Relaxed crystal structures

Er6Pd2Al (Immm), relaxed in r2SCAN:
{"group": "Immm", "cell": {"a": 9.308, "b": 9.559, "c": 10.145}, "sites": [["Er", "8l", 0, 0.3053, 0.2374], ["Er", "8m", 0.2017, 0, 0.1713], ["Er", "8n", 0.2862, 0.3196, 0], ["Pd", "4g", 0, 0.1596, 0], ["Pd", "4i", 0, 0, 0.3654], ["Al", "2b", 0, 0.5, 0.5], ["Al", "2d", 0.5, 0, 0.5]]}

Er2OsAl3 (P63/mmc), relaxed in r2SCAN:
{"group": "P6_3/mmc", "cell": {"a": 5.43, "c": 8.737}, "sites": [["Er", "4f", "1/3", "2/3", 0.0538], ["Os", "2a", 0, 0, 0], ["Al", "6h", 0.8376, 0.6752, 0.25]]}

Er2CuAl3 (R-3m), relaxed in r2SCAN:
{"group": "R-3m", "cell": {"a": 5.477, "c": 12.955}, "sites": [["Er", "6c", 0, 0, 0.3761], ["Cu", "3a", 0, 0, 0], ["Al", "9d", 0.5, 0, 0.5]]}

Er2AlSi3 (Pnma), relaxed in r2SCAN:
{"group": "Pnma", "cell": {"a": 6.577, "b": 4.096, "c": 17.378}, "sites": [["Er", "4c", 0.1705, 0.25, 0.0854], ["Er", "4c", 0.1817, 0.25, 0.2975], ["Al", "4c", 0.4522, 0.25, 0.9369], ["Si", "4c", 0.0047, 0.25, 0.8162], ["Si", "4c", 0.142, 0.25, 0.6894], ["Si", "4c", 0.2495, 0.25, 0.4654]]}

Er6Al2Ge7 (C2/m), relaxed in r2SCAN:
{"group": "C2/m", "cell": {"a": 10.415, "b": 4.039, "c": 14.777, "beta": 90.92}, "sites": [["Er", "4i", 0.0396, 0, 0.7602], ["Er", "4i", 0.3276, 0, 0.9063], ["Er", "4i", 0.3548, 0, 0.4295], ["Al", "4i", 0.3414, 0, 0.6634], ["Ge", "2a", 0, 0, 0], ["Ge", "4i", 0.067, 0, 0.4293], ["Ge", "4i", 0.2445, 0, 0.2411], ["Ge", "4i", 0.3865, 0, 0.102]]}
